Relaxed crystal structures

TiOF (Pmn21), relaxed in r2SCAN+U:
{"group": "Pmn2_1", "cell": {"a": 3.223, "b": 4.637, "c": 4.699}, "sites": [["Ti", "2a", 0, 0.2884, 0.025], ["O", "2a", 0, 0.5562, 0.3224], ["F", "2a", 0, 0.9498, 0.723]]}

Ti2O2F (C2/c), relaxed in r2SCAN+U:
{"group": "C2/c", "cell": {"a": 9.06, "b": 5.182, "c": 5.942, "beta": 123.56}, "sites": [["Ti", "8f", 0.112, 0.2648, 0.0399], ["F", "4e", 0, 0.0655, 0.25], ["O", "8f", 0.1478, 0.3909, 0.7316]]}

KTiO2 (I-42d), relaxed in r2SCAN+U:
{"group": "I-42d", "cell": {"a": 5.995, "c": 7.057}, "sites": [["Ti", "4a", 0, 0, 0], ["K", "4b", 0, 0, 0.5], ["O", "8d", 0.141, 0.25, 0.125]]}

TiO(OH) (Pmn21), relaxed in r2SCAN+U:
{"group": "Pmn2_1", "cell": {"a": 3.111, "b": 4.535, "c": 5.017}, "sites": [["Ti", "2a", 0, 0.2777, 0], ["O", "2a", 0, 0.4864, 0.3281], ["O", "2a", 0, 0.0118, 0.6449], ["H", "2a", 0, 0.1828, 0.5205]]}

TiOF (Pna21), relaxed in r2SCAN+U:
{"group": "Pna2_1", "cell": {"a": 5.325, "b": 5.593, "c": 4.595}, "sites": [["Ti", "4a", 0.2811, 0.9045, 0.995], ["O", "4a", 0.3882, 0.133, 0.2857], ["F", "4a", 0.0653, 0.132, 0.7424]]}

TiOF (P21/c), relaxed in r2SCAN+U:
{"group": "P2_1/c", "cell": {"a": 5.089, "b": 4.946, "c": 5.217, "beta": 101.84}, "sites": [["Ti", "4e", 0.3085, 0.0299, 0.2092], ["O", "4e", 0.445, 0.7539, 0.4881], ["F", "4e", 0.0575, 0.3043, 0.3662]]}

TiOF (Pca21), relaxed in r2SCAN+U:
{"group": "Pca2_1", "cell": {"a": 5.129, "b": 4.922, "c": 4.98}, "sites": [["Ti", "4a", 0.0312, 0.303, 0.25], ["O", "4a", 0.2469, 0.5444, -0.0144], ["F", "4a", 0.3628, 0.0643, 0.104]]}
